Relaxed structures: P42/mnm TiO2(100) on R-3m Ca2AsI(10-14)

3 cells of TiO2(100) on 1 of Ca2AsI(10-14), with [010] along [1-210]; the film is strained by +1.0% and −4.7% in the plane and +2.5% along its normal. The learned potential PET-MAD placed the film on the substrate, for up to three pairs of terminations. DFT then relaxed up to 6 Å on each side of the interface, with the rest of the substrate held and the rest of the film rigid, and the same atoms of each slab alone.

The interface (6 As, 12 Ca, 6 I, 48 O and 24 Ti atoms), relaxed in r2SCAN+rVV10:
96
Lattice="4.372 0 0 0 8.961 0 0 0 50.4" pbc="T T F"
I 2.186 2.826 7.167
Ca 4.368 5.431 7.203
As 2.182 7.234 7.232
Ca 4.366 0.179 7.48
Ca 2.181 7.485 10.142
As 4.37 0.432 10.364
I 4.372 4.909 10.409
Ca 2.186 2.34 10.563
Ca 0 0.659 13.25
As 2.186 2.562 13.48
I 2.186 7.042 13.48
Ca 0 4.465 13.71
Ca 2.186 2.792 16.378
I 0 0.214 16.608
As 0 4.695 16.608
Ca 2.186 6.598 16.838
Ca 0.013 4.921 19.477
As 2.199 6.844 19.73
I 2.207 2.244 19.76
Ca 0.004 8.7 20.058
I 0.124 4.373 22.584
Ca 2.189 6.807 22.661
As 4.365 8.793 23.084
Ca 2.172 1.943 23.251
O 2.562 6.673 24.882
O 2.598 3.611 25.019
O 2.41 0.887 25.172
Ti 3.435 8.315 25.454
Ti 3.15 5.229 25.952
Ti 3.234 2.268 26.21
O 4.37 0.75 26.617
O 4.328 6.73 26.574
O 4.34 3.8 26.724
O 2.065 5.242 27.38
O 2.061 8.225 27.402
O 2.059 2.288 27.538
Ti 1.071 6.798 28.106
Ti 1.111 0.654 28.193
Ti 0.954 3.76 28.368
O 0.14 8.228 29.045
O 0.098 2.257 29.069
O 0.141 5.277 29.08
O 2.318 0.768 29.745
O 2.316 3.768 29.749
O 2.337 6.741 29.724
Ti 3.23 2.261 30.587
Ti 3.23 5.248 30.587
Ti 3.23 8.235 30.587
O 4.121 0.771 31.473
O 4.121 3.759 31.473
O 4.121 6.745 31.473
O 1.933 2.269 32.052
O 1.933 5.256 32.052
O 1.933 8.243 32.052
Ti 1.044 0.77 32.937
Ti 1.044 3.757 32.937
Ti 1.044 6.744 32.937
O 0.153 2.261 33.825
O 0.153 5.248 33.825
O 0.153 8.235 33.825
O 2.341 0.764 34.403
O 2.341 3.751 34.403
O 2.341 6.738 34.403
Ti 3.23 2.261 35.289
Ti 3.23 5.248 35.289
Ti 3.23 8.235 35.289
O 4.121 0.771 36.175
O 4.121 3.759 36.175
O 4.121 6.745 36.175
O 1.933 2.269 36.755
O 1.933 5.256 36.755
O 1.933 8.243 36.755
Ti 1.044 0.77 37.64
Ti 1.044 3.757 37.64
Ti 1.044 6.744 37.64
O 0.182 2.267 38.518
O 0.182 5.254 38.518
O 0.182 8.241 38.518
O 2.36 0.773 39.139
O 2.36 3.76 39.139
O 2.36 6.747 39.139
Ti 3.195 2.266 40.001
Ti 3.195 5.253 40.001
Ti 3.195 8.24 40.001
O 4.238 0.771 40.841
O 4.238 3.758 40.841
O 4.238 6.745 40.841
O 2.148 2.271 41.528
O 2.148 5.258 41.528
O 2.148 8.245 41.528
Ti 0.958 0.767 42.295
Ti 0.958 3.754 42.295
Ti 0.958 6.741 42.295
O 0.409 2.266 43.232
O 0.409 5.253 43.232
O 0.409 8.24 43.232

The strained slab of P42/mnm TiO2(100) alone (48 O and 24 Ti atoms), relaxed in r2SCAN+rVV10:
72
Lattice="4.372 0 0 0 8.961 0 0 0 32" pbc="T T F"
O 2.624 0.754 6.879
O 2.624 3.741 6.879
O 2.624 6.728 6.879
Ti 3.171 2.247 7.815
Ti 3.171 5.234 7.815
Ti 3.171 8.221 7.816
O 4.359 0.754 8.585
O 4.359 3.741 8.585
O 4.359 6.728 8.585
O 2.088 2.248 9.284
O 2.088 5.235 9.284
O 2.088 8.222 9.284
Ti 1.042 0.756 10.11
Ti 1.042 3.742 10.109
Ti 1.042 6.729 10.11
O 0.193 2.248 10.973
O 0.193 5.235 10.973
O 0.193 8.222 10.973
O 2.381 0.754 11.608
O 2.381 3.742 11.608
O 2.381 6.729 11.608
Ti 3.257 2.244 12.476
Ti 3.257 5.231 12.476
Ti 3.257 8.218 12.476
O 4.149 0.754 13.362
O 4.149 3.741 13.362
O 4.149 6.728 13.362
O 1.961 2.252 13.941
O 1.961 5.239 13.941
O 1.961 8.226 13.941
Ti 1.071 0.753 14.826
Ti 1.071 3.74 14.826
Ti 1.071 6.727 14.826
O 0.18 2.243 15.714
O 0.18 5.23 15.714
O 0.18 8.217 15.714
O 2.369 0.747 16.292
O 2.369 3.734 16.292
O 2.369 6.721 16.292
Ti 3.257 2.244 17.178
Ti 3.257 5.231 17.178
Ti 3.257 8.218 17.178
O 4.149 0.754 18.065
O 4.149 3.741 18.065
O 4.149 6.728 18.065
O 1.961 2.252 18.644
O 1.961 5.239 18.644
O 1.961 8.226 18.644
Ti 1.071 0.753 19.529
Ti 1.071 3.74 19.529
Ti 1.071 6.727 19.529
O 0.209 2.25 20.407
O 0.209 5.237 20.407
O 0.209 8.224 20.407
O 2.388 0.756 21.028
O 2.388 3.743 21.028
O 2.388 6.73 21.028
Ti 3.222 2.249 21.89
Ti 3.222 5.236 21.89
Ti 3.222 8.223 21.89
O 4.266 0.754 22.73
O 4.266 3.741 22.73
O 4.266 6.728 22.73
O 2.176 2.253 23.418
O 2.176 5.24 23.418
O 2.176 8.227 23.418
Ti 0.986 0.75 24.185
Ti 0.986 3.736 24.185
Ti 0.986 6.723 24.185
O 0.437 2.248 25.121
O 0.437 5.236 25.121
O 0.437 8.223 25.121
